Relaxed structures: P63/mmc Mg(10-10) on Pmc21 AlGaN2(010) [wurtzite (10-10)]

5 cells of Mg(10-10) on 5 of AlGaN2(010), with [2-423] along [201]; the film is strained by −0.8% and −2.1% in the plane and +0.9% along its normal. The learned potential PET-MAD placed the film on the substrate, for up to three pairs of terminations. DFT then relaxed up to 6 Å on each side of the interface, with the rest of the substrate held and the rest of the film rigid, and the same atoms of each slab alone.

The interface (Al40Ga40Mg50N80), relaxed in r2SCAN+rVV10:
210
Lattice="-6.2829 5.0877 0 -3.1415 -10.1755 0 0 0 48" pbc="T T F"
N -3.141 -8.211 7.128
N -6.283 -3.123 7.128
N -3.141 -3.123 7.128
N -6.283 1.965 7.128
N -3.141 1.965 7.128
Ga -3.142 -10.006 7.341
Ga -6.283 -4.918 7.341
Ga -3.142 -4.918 7.341
Ga -6.283 0.17 7.341
Ga -3.142 0.17 7.341
Al -4.711 -7.644 7.89
Al -7.853 -2.557 7.89
Al -4.711 -2.557 7.89
Al -1.57 -2.557 7.89
Al -4.711 2.531 7.89
N -7.853 -5.753 7.997
N -4.712 -5.753 7.997
N -7.853 -0.666 7.997
N -4.712 -0.666 7.997
N -1.57 -0.666 7.997
N -4.713 -8.281 9.732
N -7.854 -3.193 9.732
N -4.713 -3.193 9.732
N -1.571 -3.193 9.732
N -4.713 1.895 9.732
Al -7.854 -5.076 9.816
Al -4.712 -5.076 9.816
Al -1.571 -5.076 9.816
Al -4.712 0.012 9.816
Al -1.571 0.012 9.816
N -6.283 -5.677 10.641
N -3.142 -5.677 10.641
N -6.283 -0.589 10.641
N -3.142 -0.589 10.641
N -6.283 4.499 10.641
Ga -3.142 -7.645 10.66
Ga -6.283 -2.557 10.66
Ga -3.142 -2.557 10.66
Ga -6.283 2.53 10.66
Ga -3.142 2.53 10.66
Ga -3.142 -10.173 12.499
N -3.142 -8.212 12.528
Ga -6.283 -5.086 12.499
Ga -3.142 -5.086 12.499
N -6.283 -3.124 12.528
N -3.142 -3.124 12.528
Ga -6.283 0.002 12.499
Ga -3.141 0.002 12.499
N -6.283 1.963 12.528
N -3.142 1.963 12.528
Al -4.712 -7.631 13.4
N -7.854 -5.743 13.438
N -4.712 -5.743 13.438
Al -7.854 -2.544 13.4
Al -4.712 -2.544 13.4
Al -1.571 -2.544 13.4
N -7.854 -0.655 13.438
N -4.712 -0.655 13.438
N -1.571 -0.655 13.438
Al -4.712 2.544 13.4
N -4.712 -8.287 15.165
Al -7.854 -5.088 15.203
Al -4.712 -5.088 15.203
Al -1.571 -5.088 15.203
N -7.854 -3.199 15.165
N -4.712 -3.199 15.165
N -1.571 -3.199 15.165
Al -4.712 0 15.203
Al -1.571 0 15.203
N -4.712 1.889 15.165
Ga -6.283 -7.629 16.104
Ga -3.141 -7.629 16.104
N -6.283 -5.668 16.075
N -3.141 -5.668 16.075
Ga -6.283 -2.542 16.104
Ga -3.142 -2.542 16.104
N -6.283 -0.58 16.075
N -3.142 -0.58 16.075
Ga -6.283 2.546 16.104
N -6.283 4.507 16.075
Ga -3.142 -10.173 17.934
Ga -6.283 -5.086 17.934
Ga -3.142 -5.086 17.934
Ga -6.283 0.002 17.934
Ga -3.141 0.002 17.934
N -3.142 -8.212 17.963
N -6.283 -3.124 17.963
N -3.142 -3.124 17.963
N -6.283 1.963 17.963
N -3.142 1.963 17.963
Al -4.712 -7.631 18.835
Al -7.854 -2.544 18.835
Al -4.712 -2.544 18.835
Al -1.571 -2.544 18.835
Al -4.712 2.544 18.835
N -7.854 -5.743 18.873
N -4.712 -5.743 18.873
N -7.854 -0.655 18.873
N -4.712 -0.655 18.873
N -1.571 -0.655 18.873
N -4.712 -8.287 20.601
Al -7.854 -5.088 20.638
Al -4.712 -5.088 20.638
Al -1.571 -5.088 20.638
N -7.854 -3.199 20.601
N -4.712 -3.199 20.601
N -1.571 -3.199 20.601
Al -4.712 0 20.638
Al -1.571 0 20.638
N -4.712 1.889 20.601
Ga -6.283 -7.629 21.539
Ga -3.141 -7.629 21.539
N -6.283 -5.668 21.51
N -3.141 -5.668 21.51
Ga -6.283 -2.542 21.539
Ga -3.142 -2.542 21.539
N -6.283 -0.58 21.51
N -3.142 -0.58 21.51
Ga -6.283 2.546 21.539
N -6.283 4.507 21.51
N -3.138 -8.214 23.4
Ga -9.422 -5.086 23.361
Ga -6.28 -5.086 23.362
Ga -3.139 -5.086 23.362
N -6.283 -3.128 23.399
N -3.142 -3.127 23.402
Ga -6.285 0.002 23.361
Ga -3.141 0.001 23.362
N -6.282 1.96 23.402
N -3.139 1.961 23.402
Al -4.708 -7.625 24.264
N -7.851 -5.739 24.284
N -4.708 -5.739 24.286
Al -7.85 -2.537 24.267
Al -4.715 -2.539 24.265
Al -1.571 -2.536 24.263
N -7.853 -0.651 24.29
N -4.715 -0.654 24.281
N -1.568 -0.652 24.279
Al -4.709 2.551 24.264
N -4.7 -8.3 26.044
N -7.845 -3.208 26.05
N -4.722 -3.209 26.049
N -1.573 -3.205 26.047
N -4.708 1.878 26.049
Al -7.848 -5.106 26.062
Al -4.708 -5.108 26.065
Al -7.854 -0.016 26.068
Al -4.72 -0.019 26.055
Al -1.564 -0.021 26.056
N -6.279 -5.705 26.88
N -3.139 -5.683 26.91
N -6.284 -0.588 26.906
N -3.143 -0.594 26.871
N -6.279 4.488 26.89
Ga -6.274 -7.634 26.977
Ga -3.131 -7.623 26.981
Ga -6.28 -2.528 27.002
Ga -3.162 -2.528 26.974
Ga -6.271 2.557 26.966
Mg -3.216 -0.091 28.823
Mg -6.25 -5.401 28.864
Mg -3.123 -5.276 28.9
Mg -6.295 -0.179 28.902
Mg -6.244 4.827 28.887
Mg -1.677 -2.675 29.414
Mg -4.564 -7.929 29.591
Mg -7.831 -2.889 29.572
Mg -4.729 -2.764 29.767
Mg -4.809 2.275 29.917
Mg -1.824 -0.434 31.548
Mg -6.353 -4.543 31.788
Mg -6.804 -1.427 31.867
Mg -1.145 -3.577 32.018
Mg -5.782 -7.549 32.112
Mg -3.477 -5.554 32.315
Mg -2.858 -8.546 32.626
Mg -4.64 0.507 32.645
Mg -5.393 3.654 32.74
Mg -3.996 -2.534 32.773
Mg -5.95 -6.052 34.599
Mg -6.578 -2.999 34.599
Mg -1.552 -1.982 34.599
Mg -7.207 0.053 34.599
Mg -2.18 1.071 34.599
Mg -3.123 -7.071 35.528
Mg -8.777 -5.036 35.528
Mg -3.751 -4.018 35.528
Mg -4.379 -0.965 35.528
Mg -5.008 2.087 35.528
Mg -5.633 -7.577 37.369
Mg -6.261 -4.524 37.369
Mg -1.235 -3.507 37.369
Mg -6.889 -1.472 37.369
Mg -1.863 -0.454 37.369
Mg -2.808 -8.596 38.26
Mg -3.436 -5.543 38.26
Mg -4.064 -2.491 38.26
Mg -4.692 0.562 38.26
Mg -5.321 3.615 38.26
Mg -5.947 -6.054 40.161
Mg -6.575 -3.002 40.161
Mg -1.549 -1.984 40.161
Mg -7.203 0.051 40.161
Mg -2.177 1.069 40.161
Mg -3.119 -7.071 40.977
Mg -8.774 -5.036 40.977
Mg -3.748 -4.019 40.977
Mg -4.376 -0.966 40.977
Mg -5.004 2.087 40.977

The strained slab of P63/mmc Mg(10-10) alone (Mg50), relaxed in r2SCAN+rVV10:
50
Lattice="-6.2829 5.0877 0 -3.1415 -10.1755 0 0 0 25.6" pbc="T T F"
Mg -5.931 -6.041 6.837
Mg -6.559 -2.989 6.837
Mg -1.533 -1.971 6.837
Mg -7.188 0.064 6.837
Mg -2.161 1.081 6.837
Mg -3.104 -7.059 7.653
Mg -8.759 -5.024 7.653
Mg -3.732 -4.006 7.653
Mg -4.361 -0.954 7.653
Mg -4.989 2.099 7.653
Mg -5.618 -7.567 9.599
Mg -6.247 -4.515 9.599
Mg -1.22 -3.497 9.599
Mg -6.875 -1.462 9.599
Mg -1.849 -0.444 9.599
Mg -2.791 -8.585 10.49
Mg -3.42 -5.533 10.49
Mg -4.048 -2.48 10.49
Mg -4.676 0.573 10.49
Mg -5.305 3.625 10.49
Mg -5.934 -6.041 12.335
Mg -6.563 -2.988 12.335
Mg -1.536 -1.971 12.335
Mg -7.191 0.064 12.335
Mg -2.165 1.082 12.335
Mg -3.107 -7.06 13.264
Mg -8.762 -5.025 13.264
Mg -3.736 -4.007 13.264
Mg -4.364 -0.954 13.264
Mg -4.992 2.098 13.264
Mg -5.617 -7.566 15.105
Mg -6.245 -4.513 15.105
Mg -1.219 -3.496 15.105
Mg -6.874 -1.461 15.105
Mg -1.847 -0.443 15.105
Mg -2.792 -8.585 15.995
Mg -3.42 -5.532 15.995
Mg -4.049 -2.48 15.995
Mg -4.677 0.573 15.995
Mg -5.305 3.626 15.995
Mg -5.931 -6.043 17.897
Mg -6.559 -2.991 17.897
Mg -1.533 -1.973 17.897
Mg -7.188 0.062 17.897
Mg -2.162 1.08 17.897
Mg -3.104 -7.06 18.713
Mg -8.758 -5.025 18.713
Mg -3.732 -4.008 18.713
Mg -4.36 -0.955 18.713
Mg -4.989 2.098 18.713
